Relaxed structures: P-6m2 MoP(10-10) on Im-3m Mo(100)

1 cell of MoP(10-10) on 1 of Mo(100), with [1-210] along [001]; the film is strained by −1.0% and −2.5% in the plane and +1.1% along its normal. The learned potential PET-MAD placed the film on the substrate, for up to three pairs of terminations. DFT then relaxed up to 6 Å on each side of the interface, with the rest of the substrate held and the rest of the film rigid, and the same atoms of each slab alone.

The interface (13 Mo and 5 P atoms), relaxed in r2SCAN+rVV10:
18
Lattice="3.1488 0 0 0 3.1488 0 0 0 38.4" pbc="T T F"
Mo 1.584 1.579 6.851
Mo 0.003 0 8.204
Mo 1.577 1.576 9.864
Mo 0 0 11.397
Mo 1.574 1.575 13.006
Mo 0 0.002 14.533
Mo 1.574 1.577 16.116
Mo 3.148 0.004 17.637
P 3.148 1.578 19.473
Mo 1.573 0.004 20.483
P 1.573 1.579 22.337
Mo 3.148 0.004 23.311
P 3.148 1.579 25.174
Mo 1.573 0.006 26.131
P 1.573 1.581 27.998
Mo 3.148 0.009 28.951
P 0 1.583 30.851
Mo 1.574 0.01 31.605

The strained slab of P-6m2 MoP(10-10) alone (5 Mo and 5 P atoms), relaxed in r2SCAN+rVV10:
10
Lattice="3.1488 0 0 0 3.1488 0 0 0 25.6" pbc="T T F"
P 0.001 1.581 6.652
Mo 1.575 0.007 7.757
P 1.575 1.581 9.57
Mo 0.001 0.007 10.543
P 0.001 1.581 12.404
Mo 1.575 0.008 13.361
P 1.575 1.584 15.228
Mo 0 0.011 16.181
P 0.002 1.585 18.081
Mo 1.575 0.013 18.835
